Relaxed structures from a DFT study of AlCl2 adsorbed on Al-terminated Al3Ta(110)

They can include metastable forms and reference structures, such as a clean host or a free molecule. Learned potentials proposed many of the starting structures, and made any amorphous part.

A slab (Al67Cl2Ta18), relaxed in rev-vdW-DF2 with the first 48 atoms held:
87
Lattice="10.8783 0 0 -2.7196 12.8247 0 0 0 25" pbc="T T F"
Al 1.36 2.138 6
Al 4.079 2.138 6
Al 6.799 2.138 6
Al 9.518 2.138 6
Al -1.36 6.412 6
Al 1.36 6.412 6
Al 4.079 6.412 6
Al 6.799 6.412 6
Al -1.36 10.687 6
Al 1.36 10.687 6
Al 4.079 10.687 6
Al 6.799 10.687 6
Al 0 0 7.36
Ta 2.72 0 7.36
Al 5.439 0 7.36
Ta 8.159 0 7.36
Ta 0 4.275 7.36
Al 2.72 4.275 7.36
Ta 5.439 4.275 7.36
Al 8.159 4.275 7.36
Al 0 8.55 7.36
Ta 2.72 8.55 7.36
Al 5.439 8.55 7.36
Ta 8.159 8.55 7.36
Al 1.36 2.138 8.72
Al 4.079 2.138 8.72
Al 6.799 2.138 8.72
Al 9.518 2.138 8.72
Al -1.36 6.412 8.72
Al 1.36 6.412 8.72
Al 4.079 6.412 8.72
Al 6.799 6.412 8.72
Al -1.36 10.687 8.72
Al 1.36 10.687 8.72
Al 4.079 10.687 8.72
Al 6.799 10.687 8.72
Ta 0 0 10.079
Al 2.72 0 10.079
Ta 5.439 0 10.079
Al 8.159 0 10.079
Al 0 4.275 10.079
Ta 2.72 4.275 10.079
Al 5.439 4.275 10.079
Ta 8.159 4.275 10.079
Ta 0 8.55 10.079
Al 2.72 8.55 10.079
Ta 5.439 8.55 10.079
Al 8.159 8.55 10.079
Al 1.361 2.136 11.413
Al 4.079 2.138 11.413
Al 6.798 2.139 11.413
Al 9.518 2.138 11.418
Al -1.36 6.416 11.403
Al 1.36 6.412 11.414
Al 4.079 6.408 11.406
Al 6.799 6.406 11.41
Al -1.36 10.694 11.408
Al 1.36 10.691 11.408
Al 4.079 10.688 11.415
Al 6.799 10.683 11.404
Ta 2.727 0 12.79
Ta 8.158 0.004 12.783
Ta 0.001 4.271 12.782
Ta 5.432 4.276 12.79
Ta 8.159 8.55 12.814
Ta 2.72 8.55 12.783
Al 0.003 0.006 13.025
Al 5.446 0.007 13.006
Al 2.712 4.268 13.005
Al 8.155 4.271 13.026
Al 5.425 8.527 12.977
Al 0.015 8.572 12.977
Al -1.322 6.371 14.02
Al 4.051 6.4 14.037
Al 1.385 10.699 14.04
Al 6.761 10.73 14.024
Al 1.36 2.133 14.057
Al 4.08 2.138 14.051
Al 6.798 2.143 14.057
Al 9.518 2.138 14.058
Al 1.363 6.416 14.058
Al 6.752 6.366 14.093
Al -1.315 10.734 14.083
Al 4.075 10.684 14.059
Al 8.157 8.552 15.421
Cl 6.939 7.207 16.685
Cl -1.526 9.863 16.724

A slab (Al67Cl2Ta18), relaxed in rev-vdW-DF2 with the first 48 atoms held:
87
Lattice="10.8783 0 0 -2.7196 12.8247 0 0 0 25" pbc="T T F"
Al 1.36 2.138 6
Al 4.079 2.138 6
Al 6.799 2.138 6
Al 9.518 2.138 6
Al -1.36 6.412 6
Al 1.36 6.412 6
Al 4.079 6.412 6
Al 6.799 6.412 6
Al -1.36 10.687 6
Al 1.36 10.687 6
Al 4.079 10.687 6
Al 6.799 10.687 6
Al 0 0 7.36
Ta 2.72 0 7.36
Al 5.439 0 7.36
Ta 8.159 0 7.36
Ta 0 4.275 7.36
Al 2.72 4.275 7.36
Ta 5.439 4.275 7.36
Al 8.159 4.275 7.36
Al 0 8.55 7.36
Ta 2.72 8.55 7.36
Al 5.439 8.55 7.36
Ta 8.159 8.55 7.36
Al 1.36 2.138 8.72
Al 4.079 2.138 8.72
Al 6.799 2.138 8.72
Al 9.518 2.138 8.72
Al -1.36 6.412 8.72
Al 1.36 6.412 8.72
Al 4.079 6.412 8.72
Al 6.799 6.412 8.72
Al -1.36 10.687 8.72
Al 1.36 10.687 8.72
Al 4.079 10.687 8.72
Al 6.799 10.687 8.72
Ta 0 0 10.079
Al 2.72 0 10.079
Ta 5.439 0 10.079
Al 8.159 0 10.079
Al 0 4.275 10.079
Ta 2.72 4.275 10.079
Al 5.439 4.275 10.079
Ta 8.159 4.275 10.079
Ta 0 8.55 10.079
Al 2.72 8.55 10.079
Ta 5.439 8.55 10.079
Al 8.159 8.55 10.079
Al 1.361 2.141 11.409
Al 4.08 2.138 11.415
Al 6.799 2.133 11.408
Al 9.519 2.144 11.403
Al -1.359 6.411 11.412
Al 1.36 6.412 11.412
Al 4.078 6.413 11.414
Al 6.798 6.412 11.418
Al -1.359 10.686 11.414
Al 1.36 10.683 11.405
Al 4.08 10.681 11.414
Al 6.799 10.691 11.4
Ta 2.722 0 12.783
Ta 0.007 4.277 12.789
Ta 5.439 4.278 12.784
Ta 8.159 8.546 12.782
Ta 2.711 8.552 12.789
Ta 5.443 12.822 12.817
Al 0.019 0.019 12.976
Al 2.726 4.28 13.008
Al 8.161 4.284 13.023
Al -0.008 8.542 13.003
Al 5.434 8.549 13.026
Al 2.708 12.8 12.98
Al 1.384 2.147 14.044
Al 6.766 2.18 14.032
Al 6.841 10.645 14.015
Al 1.33 10.672 14.033
Al 4.077 2.133 14.06
Al 9.563 2.184 14.062
Al -1.359 6.409 14.056
Al 1.362 6.415 14.051
Al 4.078 6.418 14.057
Al 6.798 6.413 14.058
Al 4.03 10.639 14.109
Al -1.355 10.69 14.058
Al 5.453 12.807 15.429
Cl 4.197 11.39 16.616
Cl 9.339 1.184 16.824

A slab (Al67Cl2Ta18), relaxed in rev-vdW-DF2 with the first 48 atoms held:
87
Lattice="10.8783 0 0 -2.7196 12.8247 0 0 0 25" pbc="T T F"
Al 1.36 2.138 6
Al 4.079 2.138 6
Al 6.799 2.138 6
Al 9.518 2.138 6
Al -1.36 6.412 6
Al 1.36 6.412 6
Al 4.079 6.412 6
Al 6.799 6.412 6
Al -1.36 10.687 6
Al 1.36 10.687 6
Al 4.079 10.687 6
Al 6.799 10.687 6
Al 0 0 7.36
Ta 2.72 0 7.36
Al 5.439 0 7.36
Ta 8.159 0 7.36
Ta 0 4.275 7.36
Al 2.72 4.275 7.36
Ta 5.439 4.275 7.36
Al 8.159 4.275 7.36
Al 0 8.55 7.36
Ta 2.72 8.55 7.36
Al 5.439 8.55 7.36
Ta 8.159 8.55 7.36
Al 1.36 2.138 8.72
Al 4.079 2.138 8.72
Al 6.799 2.138 8.72
Al 9.518 2.138 8.72
Al -1.36 6.412 8.72
Al 1.36 6.412 8.72
Al 4.079 6.412 8.72
Al 6.799 6.412 8.72
Al -1.36 10.687 8.72
Al 1.36 10.687 8.72
Al 4.079 10.687 8.72
Al 6.799 10.687 8.72
Ta 0 0 10.079
Al 2.72 0 10.079
Ta 5.439 0 10.079
Al 8.159 0 10.079
Al 0 4.275 10.079
Ta 2.72 4.275 10.079
Al 5.439 4.275 10.079
Ta 8.159 4.275 10.079
Ta 0 8.55 10.079
Al 2.72 8.55 10.079
Ta 5.439 8.55 10.079
Al 8.159 8.55 10.079
Al 1.361 2.141 11.41
Al 4.08 2.138 11.416
Al 6.799 2.133 11.41
Al 9.519 2.144 11.402
Al -1.359 6.411 11.412
Al 1.359 6.412 11.412
Al 4.078 6.413 11.414
Al 6.798 6.412 11.418
Al -1.359 10.686 11.414
Al 1.36 10.684 11.404
Al 4.08 10.681 11.414
Al 6.799 10.691 11.399
Ta 2.722 0 12.783
Ta 0.006 4.277 12.789
Ta 5.438 4.279 12.784
Ta 8.159 8.546 12.781
Ta 2.711 8.553 12.789
Ta 5.443 12.821 12.818
Al 0.019 0.018 12.977
Al 2.726 4.28 13.009
Al 8.16 4.285 13.022
Al -0.009 8.541 13.002
Al 5.434 8.549 13.026
Al 2.709 12.8 12.979
Al 1.383 2.146 14.046
Al 6.767 2.181 14.035
Al 6.843 10.645 14.012
Al 1.329 10.671 14.031
Al 4.076 2.133 14.06
Al 9.561 2.184 14.056
Al -1.359 6.409 14.056
Al 1.362 6.416 14.051
Al 4.078 6.419 14.058
Al 6.798 6.413 14.058
Al 4.028 10.637 14.112
Al -1.355 10.69 14.058
Al 5.45 12.801 15.431
Cl 4.187 11.351 16.589
Cl 9.321 1.135 16.863

A slab (Al67Cl2Ta18), relaxed in rev-vdW-DF2 with the first 48 atoms held:
87
Lattice="10.8783 0 0 -2.7196 12.8247 0 0 0 25" pbc="T T F"
Al 1.36 2.138 6
Al 4.079 2.138 6
Al 6.799 2.138 6
Al 9.518 2.138 6
Al -1.36 6.412 6
Al 1.36 6.412 6
Al 4.079 6.412 6
Al 6.799 6.412 6
Al -1.36 10.687 6
Al 1.36 10.687 6
Al 4.079 10.687 6
Al 6.799 10.687 6
Al 0 0 7.36
Ta 2.72 0 7.36
Al 5.439 0 7.36
Ta 8.159 0 7.36
Ta 0 4.275 7.36
Al 2.72 4.275 7.36
Ta 5.439 4.275 7.36
Al 8.159 4.275 7.36
Al 0 8.55 7.36
Ta 2.72 8.55 7.36
Al 5.439 8.55 7.36
Ta 8.159 8.55 7.36
Al 1.36 2.138 8.72
Al 4.079 2.138 8.72
Al 6.799 2.138 8.72
Al 9.518 2.138 8.72
Al -1.36 6.412 8.72
Al 1.36 6.412 8.72
Al 4.079 6.412 8.72
Al 6.799 6.412 8.72
Al -1.36 10.687 8.72
Al 1.36 10.687 8.72
Al 4.079 10.687 8.72
Al 6.799 10.687 8.72
Ta 0 0 10.079
Al 2.72 0 10.079
Ta 5.439 0 10.079
Al 8.159 0 10.079
Al 0 4.275 10.079
Ta 2.72 4.275 10.079
Al 5.439 4.275 10.079
Ta 8.159 4.275 10.079
Ta 0 8.55 10.079
Al 2.72 8.55 10.079
Ta 5.439 8.55 10.079
Al 8.159 8.55 10.079
Al 1.362 2.139 11.414
Al 4.08 2.136 11.41
Al 6.798 2.135 11.414
Al 9.518 2.139 11.416
Al -1.359 6.407 11.414
Al 1.358 6.409 11.405
Al 4.077 6.411 11.413
Al 6.801 6.416 11.399
Al -1.361 10.684 11.409
Al 1.36 10.688 11.416
Al 4.078 10.691 11.411
Al 6.797 10.694 11.4
Ta 2.72 0.006 12.785
Ta 8.153 -0.001 12.788
Ta 0.008 4.282 12.787
Ta 5.439 4.266 12.784
Ta 2.717 8.55 12.782
Ta 8.154 8.546 12.82
Al -0.003 0.013 13.024
Al 5.434 0.003 13.007
Al 2.726 4.267 13.001
Al 8.166 4.274 13.027
Al 0.01 8.525 12.982
Al 5.419 8.567 12.976
Al 1.392 6.397 14.031
Al 6.754 6.367 14.011
Al -1.327 10.732 14.035
Al 4.056 10.695 14.046
Al 1.356 2.145 14.054
Al 4.078 2.136 14.051
Al 6.802 2.135 14.053
Al 9.52 2.142 14.061
Al -1.31 6.364 14.114
Al 4.075 6.413 14.057
Al 1.361 10.684 14.06
Al 6.758 10.733 14.053
Al 8.14 8.524 15.433
Cl -1.468 7.078 16.591
Cl 6.992 9.675 16.873

A slab (Al67Cl2Ta18), relaxed in rev-vdW-DF2 with the first 48 atoms held:
87
Lattice="10.8783 0 0 -2.7196 12.8247 0 0 0 25" pbc="T T F"
Al 1.36 2.138 6
Al 4.079 2.138 6
Al 6.799 2.138 6
Al 9.518 2.138 6
Al -1.36 6.412 6
Al 1.36 6.412 6
Al 4.079 6.412 6
Al 6.799 6.412 6
Al -1.36 10.687 6
Al 1.36 10.687 6
Al 4.079 10.687 6
Al 6.799 10.687 6
Al 0 0 7.36
Ta 2.72 0 7.36
Al 5.439 0 7.36
Ta 8.159 0 7.36
Ta 0 4.275 7.36
Al 2.72 4.275 7.36
Ta 5.439 4.275 7.36
Al 8.159 4.275 7.36
Al 0 8.55 7.36
Ta 2.72 8.55 7.36
Al 5.439 8.55 7.36
Ta 8.159 8.55 7.36
Al 1.36 2.138 8.72
Al 4.079 2.138 8.72
Al 6.799 2.138 8.72
Al 9.518 2.138 8.72
Al -1.36 6.412 8.72
Al 1.36 6.412 8.72
Al 4.079 6.412 8.72
Al 6.799 6.412 8.72
Al -1.36 10.687 8.72
Al 1.36 10.687 8.72
Al 4.079 10.687 8.72
Al 6.799 10.687 8.72
Ta 0 0 10.079
Al 2.72 0 10.079
Ta 5.439 0 10.079
Al 8.159 0 10.079
Al 0 4.275 10.079
Ta 2.72 4.275 10.079
Al 5.439 4.275 10.079
Ta 8.159 4.275 10.079
Ta 0 8.55 10.079
Al 2.72 8.55 10.079
Ta 5.439 8.55 10.079
Al 8.159 8.55 10.079
Al 1.359 2.141 11.404
Al 4.078 2.139 11.414
Al 6.799 2.133 11.4
Al 9.518 2.144 11.415
Al -1.359 6.412 11.414
Al 1.36 6.413 11.412
Al 4.078 6.413 11.412
Al 6.8 6.413 11.418
Al -1.361 10.687 11.416
Al 1.358 10.684 11.41
Al 4.079 10.681 11.402
Al 6.799 10.691 11.409
Ta 2.717 0 12.783
Ta 8.154 0.004 12.819
Ta 0.009 4.272 12.789
Ta 5.439 4.279 12.781
Ta 2.713 8.547 12.789
Ta 8.159 8.547 12.784
Al 0.01 0.025 12.981
Al 2.728 4.283 13.002
Al 8.164 4.276 13.026
Al -0.006 8.545 13.009
Al 5.438 8.54 13.022
Al 2.7 12.807 12.976
Al 1.391 2.154 14.031
Al 6.755 2.18 14.013
Al 6.831 10.645 14.035
Al 1.336 10.678 14.046
Al 4.074 2.135 14.058
Al 9.57 2.187 14.113
Al -1.359 6.406 14.058
Al 1.357 6.409 14.051
Al 4.079 6.416 14.056
Al 6.8 6.411 14.058
Al 4.036 10.64 14.055
Al -1.357 10.692 14.06
Al 8.141 0.024 15.433
Cl 9.41 1.466 16.593
Cl 4.269 11.691 16.865
